Relaxed crystal structures

K2FeF5 (C2/m), relaxed in PBE:
{"group": "C2/m", "cell": {"a": 13.234, "b": 5.841, "c": 7.453, "beta": 117.67}, "sites": [["K", "4i", 0.0295, 0, 0.7551], ["K", "4i", 0.3341, 0, 0.7289], ["Fe", "4i", 0.3102, 0, 0.2183], ["F", "4e", 0.25, 0.25, 0], ["F", "4i", 0.155, 0, 0.1871], ["F", "4i", 0.4418, 0, 0.1708], ["F", "8j", 0.1398, 0.2611, 0.5828]]}

KFeOF2 (P4/mmm), relaxed in PBE:
{"group": "P4/mmm", "cell": {"a": 4.269, "c": 3.685}, "sites": [["K", "1d", 0.5, 0.5, 0.5], ["Fe", "1a", 0, 0, 0], ["O", "1b", 0, 0, 0.5], ["F", "2f", 0, 0.5, 0]]}

KNiFeF6 (P42/mmc), relaxed in PBE:
{"group": "P4_2/mmc", "cell": {"a": 5.631, "c": 7.993}, "sites": [["K", "2c", 0, 0.5, 0], ["Fe", "2e", 0, 0, 0.25], ["Ni", "2f", 0.5, 0.5, 0.25], ["F", "2a", 0, 0, 0], ["F", "2b", 0.5, 0.5, 0], ["F", "8n", 0.2439, 0.2439, 0.25]]}
